Relaxed structures: amorphous Ge28S40Te32

A learned potential made each cell by melting and quenching, and DFT then relaxed it at 0 K.

A cell of the glass, with its volume free (Ge28S40Te32), relaxed in r2SCAN+rVV10:
100
Lattice="14.7489 0 0 0 14.7489 0 0 0 14.7489" pbc="T T T"
Te 4.392 4.333 0.329
S 1.859 0.211 0.711
S 12.876 14.407 0.748
Te 8.506 6.911 0.763
Te 0.83 10.734 0.882
Te 2.65 8.674 1.024
Ge 6.295 1.227 1.062
Te 13.214 7.014 1.112
Ge 9.471 9.346 1.137
Te 7.319 10.747 1.545
S 13.445 3.318 1.775
S 4.731 2.496 1.941
Ge 9.337 14.625 2.144
Ge 12.591 1.306 2.27
S 10.405 1.793 2.525
S 7.265 0.256 2.849
Te 14.036 9.81 2.974
S 10.285 12.916 3.244
S 0.795 5.937 3.338
Te 10.847 8.907 3.34
S 1.508 2.365 3.534
Te 8.529 7.154 3.506
Ge 14.636 3.9 3.595
Ge 6.962 9.399 3.775
Te 5.324 5.738 4.219
Te 13.476 0.374 4.472
Te 4.655 8.378 4.567
S 2.803 14.404 4.828
Te 14.641 11.724 4.908
Ge 11.176 14.078 4.968
Ge 14.743 6.229 5.445
Te 7.889 11.16 5.415
Ge 2.226 1.668 5.533
S 13.51 4.323 5.47
S 9.704 0.799 5.806
S 7.348 3.138 6.093
Te 13.187 8.153 6.177
Te 3.931 11.234 6.342
S 6.1 14.628 6.307
S 3.841 2.968 6.35
Ge 6.588 5.214 6.461
Ge 4.034 13.793 6.575
S 8.326 6.62 6.662
S 11.494 12.862 6.826
Te 2.144 6.1 6.887
Te 0.469 9.849 6.899
S 0.546 1.57 6.973
Ge 5.721 1.933 7.058
Te 6.351 10.656 7.606
Ge 10.213 14.494 7.708
S 5.409 5.38 8.341
S 3.445 14.476 8.62
S 9.468 10.333 8.665
S 8.386 13.77 8.756
Ge 1.651 1.103 8.87
S 11.263 1.305 8.906
Ge 8.708 6.344 8.886
Te 11.129 7.27 9.049
Te 3.756 8.598 9.215
S 5.928 1.905 9.306
Te 1.273 7.207 9.254
S 8.753 4.194 9.389
Te 2.086 3.554 9.609
Ge 6.537 4.005 9.758
S 0.034 14.595 9.845
Ge 9.317 12.122 9.946
S 7.535 7.671 10.166
S 1.965 11.598 10.53
Te 12.942 3.982 10.59
Ge 9.428 8.995 10.641
Te 11.658 12.704 10.919
Te 5.689 12.974 10.871
Ge 11.068 0.479 10.977
Ge 11.878 6.2 11.308
Ge 1.242 13.536 11.371
S 8.934 0.863 11.633
S 6.136 4.699 11.792
Te 4.585 8.928 11.762
Ge 3.822 11.416 11.786
S 13.272 7.861 11.946
S 2.891 0.18 11.993
Te 7.783 11.54 11.993
Ge 12.354 2.115 12.345
Te 2.428 3.896 12.286
Ge 4.894 2.945 12.776
S 10.449 6.349 13.013
S 14.597 12.983 13.026
S 14.47 1.93 13.057
Te 2.182 7.157 13.554
Ge 9.278 1.305 13.786
Ge 11.951 7.899 13.769
S 11.027 2.697 14.035
Te 10.913 10.3 13.993
S 3.337 11.858 13.952
Ge 3.361 14.107 14.031
Ge 14.679 0.086 14.276
Te 0.182 5.399 14.427
S 7.659 2.581 14.64
S 5.509 14.21 14.643
S 9.363 14.03 14.74

A cell of the glass, with its volume free (Ge28S40Te32), relaxed in r2SCAN+rVV10:
100
Lattice="14.6204 0 0 0 14.6204 0 0 0 14.6204" pbc="T T T"
S 2.294 1.513 0.483
Ge 14.18 9.542 0.463
S 9.55 6.716 0.604
Te 13.46 7.076 0.825
Te 4.538 13.065 0.881
Te 9.439 3.635 1
S 2.241 5.022 1.322
Te 6.019 5.789 1.295
Te 12.38 11.132 1.452
Te 1.934 9.25 1.607
S 0.902 13.359 2.059
Te 9.041 1.18 2.327
S 7.126 10.869 2.596
Te 12.573 1.622 2.925
Ge 2.975 13.371 2.959
Te 11.629 4.224 3.052
Ge 14.141 11.976 3.112
Te 4.831 7.446 3.236
Te 0.546 2.171 3.463
S 3.616 0.732 3.909
Ge 6.775 9.048 3.889
S 0.534 10.233 4.046
Te 8.946 7.702 4.235
Te 0.479 6.448 4.331
Te 8.766 3.452 4.357
Ge 7.576 11.728 4.638
S 6.888 13.848 4.67
S 3.228 12.182 4.822
S 13.056 12.762 4.906
S 9.775 11.54 5.023
Te 6.174 3.121 5.638
Te 13.21 4.964 5.665
S 6.351 10.233 5.76
Ge 13.796 10.832 5.784
Ge 3.201 14.213 5.803
Ge 9.91 9.476 5.875
S 10.363 0.125 6.052
S 3.1 8.588 6.145
Te 12.354 8.685 6.061
Te 0.352 2.451 6.175
Ge 9.695 2.146 6.48
Ge 1.82 6.774 6.491
S 1.316 0.126 6.803
Ge 6.742 14.068 6.906
S 9.022 5.704 7.165
Te 3.132 4.682 7.318
S 6.019 7.552 7.415
Te 0.793 11.644 7.619
S 4.61 14.221 7.565
S 11.357 3.086 7.678
Te 7.347 1.908 7.804
S 7.957 12.595 7.942
Ge 1.977 9.402 7.953
S 9.122 9.395 8.002
S 11.414 12.201 8.033
Ge 8.085 7.457 8.222
S 0.63 7.621 8.204
Ge 9.948 14.006 8.297
Ge 10.345 4.813 8.695
Ge 4.807 6.159 8.695
S 11.739 6.467 9.207
S 5.919 4.438 9.62
S 12.862 9.8 9.819
Te 3.716 9.935 9.817
Ge 12.432 11.987 9.979
S 14.085 4.07 10.25
S 9.268 3.751 10.332
S 14.241 13.302 10.329
S 8.164 7.34 10.46
Te 3.615 7.361 10.698
Ge 7.628 5.227 10.833
Te 7.588 0.212 11.013
Ge 12.774 5.708 11.031
Te 7.709 12.075 11.452
S 1.304 1.409 11.581
S 12.159 1.513 11.659
S 14.27 7.186 11.696
S 11.319 12.648 11.828
Ge 14.068 2.631 11.947
Ge 13.13 9.091 11.89
Te 5.38 1.485 12.046
Ge 13.013 14.091 12.019
Te 3.443 4.338 12.521
S 11.298 5.185 12.622
S 11.109 8.926 12.851
S 7.293 4.966 12.996
S 14.576 10.337 13.001
Ge 8.776 1.88 13.286
Te 2.879 12.67 13.394
Ge 1.409 0.205 13.5
S 14.171 3.66 13.93
Ge 7.602 7.151 13.897
Te 3.287 8.516 13.931
Ge 11.359 7.005 13.966
S 13.948 14.168 14.037
Te 8.093 12.234 14.162
Ge 1.75 3.544 14.322
Ge 3.697 6.01 14.516
Te 9.966 14.27 14.504
Te 6.45 1.662 14.605

A cell of the glass, with its volume free (Ge28S40Te32), relaxed in r2SCAN+rVV10:
100
Lattice="14.5306 0 0 0 14.5306 0 0 0 14.5306" pbc="T T T"
Te 13.345 0.251 0.007
S 7.641 8.191 0.012
S 4.143 4.437 0.073
Ge 1.955 4.984 0.128
S 6.549 11.362 0.08
S 9.562 13.61 0.494
Te 3.711 8.616 0.659
Ge 7.897 0.44 1.16
Ge 6.149 9.438 1.163
Te 0.496 11.17 1.319
Te 3.142 12.242 1.677
S 11.031 6.124 1.809
S 10.211 9.647 1.782
S 0.957 6.018 1.851
Ge 11.901 8.171 1.941
Te 2.71 0.449 2.075
Te 5.868 13.95 2.372
Te 14.521 0.463 2.496
S 6.342 3.671 2.607
S 9.069 1.525 2.776
S 4.428 6.61 2.932
S 6.6 10.071 3.309
S 2.891 3.319 3.669
Ge 10.551 10.733 3.67
Te 12.596 12.408 3.718
Ge 4.748 4.566 3.845
Ge 1.343 4.921 3.779
S 13.028 8.228 3.883
Ge 7.477 2.394 4.062
S 13.883 4.079 4.248
S 7.813 6.677 4.185
Te 8.671 12.42 4.229
Te 1.674 9.6 4.367
Ge 3.395 7.67 4.63
Te 3.004 11.941 4.756
Ge 6.823 8.522 4.914
Ge 11.336 8.926 5.218
Te 5.859 0.683 5.271
S 1.862 6.254 5.498
S 8.707 3.541 5.556
Te 10.807 13.526 5.628
Ge 7.372 5.295 5.892
S 5.226 4.653 6.008
S 4.962 8.264 6.117
S 10.803 7.011 6.266
Ge 14.057 3.355 6.363
S 8.126 9.546 6.462
Te 1.025 1.277 6.777
Te 12.536 10.557 6.945
S 11.979 2.754 6.96
Ge 7.739 14.106 7.063
Te 1.422 12.249 7.191
Ge 9.124 7.802 7.489
S 14.281 4.987 7.911
S 7.721 6.117 7.94
Te 5.928 12.258 7.913
Te 6.323 1.738 8.006
S 12.825 13.653 8.525
Te 13.932 8.685 8.583
Ge 12.603 3.804 8.844
Ge 14.333 0.73 9.049
Ge 11.003 10.369 9.146
Te 4.464 14.297 9.1
S 9.876 1.177 9.18
Te 3.756 9.374 9.158
S 9.623 12.13 9.221
Te 2.114 7.111 9.38
S 9.783 8.511 9.495
Ge 10.959 13.881 9.749
S 11.179 5.142 9.828
Te 2.211 12.279 9.864
S 13.467 2.348 10.331
S 1.237 14.515 10.596
Te 13.133 10.355 10.667
Te 6.959 3.102 10.853
S 3.137 3.644 11.079
S 6.94 9.91 11.191
Ge 9.278 1.689 11.389
Ge 3.065 5.854 11.486
Ge 4.898 9.031 11.477
Ge 10.511 3.864 11.619
Te 7.054 13.483 11.608
Te 5.473 6.587 11.906
S 11.323 13.749 11.967
Ge 6.308 1.261 12.552
Te 8.839 5.485 12.833
S 9.801 10.832 12.856
Ge 9.324 13.05 12.867
S 1.512 6.438 13.014
S 4.152 0.867 13.118
S 11.556 7.865 13.146
Te 3.236 10.244 13.057
Ge 3.265 2.889 13.196
Ge 7.765 10.044 13.268
Te 12.438 3.899 13.422
Te 0.294 12.678 13.548
S 1.219 2.941 14.109
Ge 11.029 5.923 14.108
S 7.47 2.106 14.251
Te 13.453 8.637 14.449

A cell of the glass, with its volume free (Ge28S40Te32), relaxed in r2SCAN+rVV10:
100
Lattice="14.6533 0 0 0 14.6533 0 0 0 14.6533" pbc="T T T"
Ge 12.656 2.374 0.184
Ge 3.962 5.021 0.24
Te 11.615 11.894 0.407
S 8.952 0.341 0.85
Te 4.945 10.079 0.862
S 13.092 4.425 0.977
S 8.867 4.155 1.089
S 5.893 2.019 1.33
S 2.053 4.514 1.286
S 5.703 5.706 1.423
Te 11.951 9.056 1.452
S 2.194 0.39 1.814
Ge 6.834 3.852 1.999
Ge 0.075 14.255 1.974
Te 2.428 10.201 2.139
S 6.152 13.323 2.184
Te 12.804 1.303 2.536
Ge 7.376 0.653 2.667
Te 11.409 6.574 2.907
Te 11.76 12.393 3.173
Te 14.503 12.02 3.341
Te 9.399 10.226 3.438
Ge 2.278 4.01 3.467
Ge 2.46 1.568 3.712
Te 6.692 9.776 3.926
Te 2.504 8.317 4.1
Ge 6.46 12.392 4.148
S 7.303 3.895 4.205
S 4.558 1.255 4.427
Te 0.066 4.899 4.435
S 3.91 4.97 4.649
Ge 5.319 3.282 5.021
S 8.221 13.371 5.171
Te 0.676 0.57 5.281
S 4.568 12.764 5.313
Te 11.309 7.544 5.409
Te 13.793 8.87 5.582
S 4.047 9.229 5.71
Ge 9.245 11.451 5.726
Ge 14.367 2.867 5.987
Te 11.805 2.748 6.306
Te 11.551 12.201 6.643
S 1.463 11.74 6.723
S 5.532 2.606 7.128
Ge 2.939 10.177 7.403
S 8.205 10.377 7.394
Ge 4.934 12.948 7.499
Ge 12.644 9.973 7.67
S 0.854 3.274 7.894
S 3.43 14.567 7.883
S 6.426 6.067 8.447
Te 13.826 6.082 8.415
S 1.753 8.558 8.371
S 6.824 13.737 8.384
S 14.024 14.368 8.359
Ge 12.057 4.17 8.485
Ge 6.64 3.844 8.615
S 4.58 11.054 8.632
Ge 0.569 12.468 8.672
S 8.748 3.19 8.757
Ge 8.2 12.011 8.932
Te 9.85 5.422 8.991
Ge 0.173 1.63 9.294
Te 12.001 7.931 9.342
S 13.79 10.917 9.365
Te 10.418 13.294 9.436
Ge 3.112 14.32 10.062
S 5.306 3.019 10.231
S 3.19 5.679 10.218
Ge 2.786 7.894 10.234
Ge 5.318 6.377 10.371
Te 12.662 2.527 10.458
S 1.809 12.523 10.504
S 4.893 8.559 10.561
S 1.941 1.507 10.659
S 7.513 10.813 10.704
Te 5.261 14.16 11.458
S 1.306 8.554 11.745
Te 9.415 13.995 11.975
Te 0.313 4.754 12.147
S 6.626 5.811 12.102
Te 11.307 10.253 12.093
Ge 6.043 3.667 12.242
Ge 8.983 11.51 12.25
S 7.716 2.257 12.6
S 11.246 6.337 13.06
Ge 1.464 6.845 13.194
Te 14.598 1.49 13.331
S 10.915 2.472 13.431
S 4.158 3.339 13.426
Te 3.384 11.106 13.474
Te 3.813 13.815 13.738
Ge 13.277 5.778 13.874
S 3.566 6.981 13.878
Ge 10.741 8.375 13.868
Te 14.22 13.485 14.161
Te 8.158 8.328 14.343
Ge 8.949 2.296 14.517
Te 8.019 11.06 14.63
S 14.524 7.485 14.651

A cell of the glass, with its volume free (Ge28S40Te32), relaxed in r2SCAN+rVV10:
100
Lattice="14.4688 0 0 0 14.4688 0 0 0 14.4688" pbc="T T T"
Te 4.783 7.979 0.038
S 13.004 1.744 0.35
Te 9.76 12.055 0.62
Ge 7.03 6.828 0.673
S 6.779 0.463 0.768
Ge 8.958 0.157 0.982
S 13.646 9.933 1.19
Ge 11.01 2.329 1.289
Ge 5.823 13.014 1.361
S 3.655 13.562 1.445
S 0.356 13.508 1.642
Ge 1.298 9.831 1.835
S 10.94 4.449 1.864
Ge 14.375 1.189 1.995
S 1.569 7.633 2.226
S 1.696 2.488 2.294
Ge 3.8 7.412 2.365
S 9.999 0.988 2.815
Te 10.481 8.204 2.768
S 4.121 5.255 2.942
S 7.454 6.932 2.869
Ge 12.349 9.988 3.037
S 6.865 11.931 3.01
Te 11.346 12.394 3.032
S 2.07 10.999 3.586
S 13.983 5.086 3.747
Ge 0.884 12.881 3.728
S 13.342 1.548 3.94
S 7.359 3.662 3.946
S 4.556 8.901 3.86
Ge 6.101 5.497 3.958
S 5.511 0.604 4.073
Ge 0.475 3.16 4.063
Ge 11.801 4.163 4.099
S 13.608 9.296 4.758
Ge 6.404 13.207 4.839
S 13.449 12.814 4.921
S 2.268 14.194 4.874
Te 11.368 6.771 5.039
Ge 6.514 2.131 5.4
Te 7.907 9.598 5.512
Ge 4.185 7.81 5.791
Te 1.807 6.788 5.921
S 8.358 13.383 5.866
S 5.885 6.355 6
S 4.846 12.174 6.049
S 1.424 3.003 6.076
Ge 13.677 10.986 6.221
Te 10.779 1.49 6.428
Te 9.21 5.924 6.492
Ge 1.272 0.81 6.595
Ge 8.298 0.974 6.763
Te 4.629 3.047 6.895
Ge 6.08 10.593 7.038
S 1.15 10.684 7.234
S 13.813 0.166 7.495
S 11.909 11.35 7.494
S 4.491 9.079 7.617
Te 8.84 8.325 7.789
Te 13.936 4.703 8.424
S 2.499 0.615 8.468
Te 6.731 3.818 8.487
S 12.693 8.115 8.474
Te 10.929 3.249 8.561
Te 1.937 6.202 8.634
S 7.335 11.176 8.766
Ge 7.446 1.314 9.066
S 5.675 0.024 9.259
Ge 12.312 10.131 9.339
Ge 1.028 11.606 9.306
Ge 0.634 14.072 9.273
S 11.21 13.993 9.73
Ge 12.971 6.51 10.034
Te 3.41 11.068 10.232
Ge 6.089 12.442 10.314
Te 6.9 6.604 10.409
S 10.461 10.38 10.516
Te 2.409 3.558 10.739
S 13.94 10.777 10.696
Ge 10.796 1.637 10.791
S 8.471 1.664 10.982
Te 10.675 5.731 10.995
Ge 10.491 12.538 11.268
Te 13.899 0.696 11.353
Te 7.193 8.914 11.916
Te 2.99 13.293 11.91
Te 5.691 4.592 12.088
Te 0.091 7.22 12.118
Te 8.113 12.652 12.175
Te 2.95 5.702 12.369
Te 12.114 4.053 12.636
Te 1.596 1.724 12.724
Te 11.941 12.689 13.467
S 9.734 1.679 14.023
Te 8.916 8.206 13.953
Te 13.038 6.162 14.182
S 5.665 11.488 14.209
Ge 3.498 12.122 14.187
Te 7.25 4.37 14.342
S 2.136 10.331 14.27

A cell of the glass, with its volume free (Ge28S40Te32), relaxed in r2SCAN+rVV10:
100
Lattice="14.439 0 0 0 14.439 0 0 0 14.439" pbc="T T T"
S 11.726 1.414 0.131
Ge 5.619 5.462 0.497
Te 3.351 9.849 0.53
Te 5.944 9.265 0.952
Ge 9.666 12.017 1.193
S 12.008 7.016 1.432
S 9.989 9.772 1.378
S 0.176 3.509 1.569
Te 3.286 5.951 1.609
Ge 6.255 13.34 1.741
S 10.114 4.079 1.785
Ge 12.27 0.396 2.028
Te 14.212 10.055 1.971
S 3.19 1.338 2.097
S 11.628 12.7 2.063
S 14.431 14.3 2.131
S 6.803 5.448 2.389
Ge 11.873 9.053 2.409
Ge 1.042 1.765 2.633
S 7.956 12.222 2.676
Te 6.577 1.552 2.791
S 4.497 12.416 2.777
Ge 10.843 5.86 2.905
S 8.857 0.844 3.015
Ge 10.028 2.68 3.509
Ge 5.004 6.234 3.558
S 9.095 7.005 3.679
Ge 3.691 14.271 3.726
S 11.935 1.58 3.915
S 12.32 5.187 4.462
S 0.888 2.647 4.669
Te 5.311 8.542 4.671
S 12.026 9.01 4.659
S 1.907 13.554 4.817
Te 5.645 0.624 5.281
S 9.111 3.596 5.327
Te 4.135 4.512 5.308
Ge 10.095 8.1 5.322
Te 1.207 10.059 5.419
Te 1.999 7.368 5.473
Te 11.228 12.885 5.721
S 8.627 9.662 5.855
Ge 1.4 0.944 6.003
Ge 10.868 4.78 6.094
Ge 9.102 14.393 6.514
Ge 9.828 11.201 7.013
S 10.303 6.694 7.085
Ge 4.255 8.117 7.174
Te 4.595 11.917 7.154
Te 0.421 5.94 7.265
S 14.134 0.545 7.367
S 12.067 3.439 7.43
S 2.961 1.382 7.525
Te 5.211 5.581 7.57
S 8.126 12.536 7.596
Te 1.889 11.352 7.77
Te 6.412 1.091 8.719
Te 6.649 9.377 8.692
S 10.263 0.452 8.751
Te 11.022 9.938 8.917
Ge 1.267 0.839 8.967
Ge 10.694 2.649 9
S 8.807 3.826 9.101
Te 12.834 12.129 9.348
Te 2.101 6.034 9.442
Te 4.831 13.406 9.483
S 0.874 2.788 10.009
Te 8.204 7.399 9.989
S 0.256 9.07 9.953
Ge 8.381 0.205 10.146
Te 12.109 6.441 10.259
Te 1.484 13.253 10.463
Te 4.997 10.086 10.826
S 11.806 2.401 10.893
Ge 0.161 7.067 10.939
S 6.122 4.375 11.042
Te 8.636 12.179 11.008
Ge 13.577 10.535 11.206
Ge 8.201 3.519 11.268
Te 4.304 7.59 11.65
S 3.889 1.298 11.806
Ge 11.573 4.443 11.758
Ge 1.923 2.395 11.92
S 8.442 1.447 12.029
Ge 4.79 3.251 12.47
Te 8.462 8.381 12.505
S 9.492 4.722 12.631
S 12.146 9.533 12.645
S 2.807 4.322 12.705
S 0.435 11.379 12.868
S 0.588 1.164 13.231
Te 10.177 12.87 13.164
S 13.125 4.556 13.357
Te 0.806 7.298 13.464
Ge 6.182 7.485 13.457
Te 3.514 12.265 13.458
Te 6.136 12.931 13.617
Ge 14.033 9.528 13.877
Ge 13.618 2.579 14.237
S 5.922 3.255 14.371
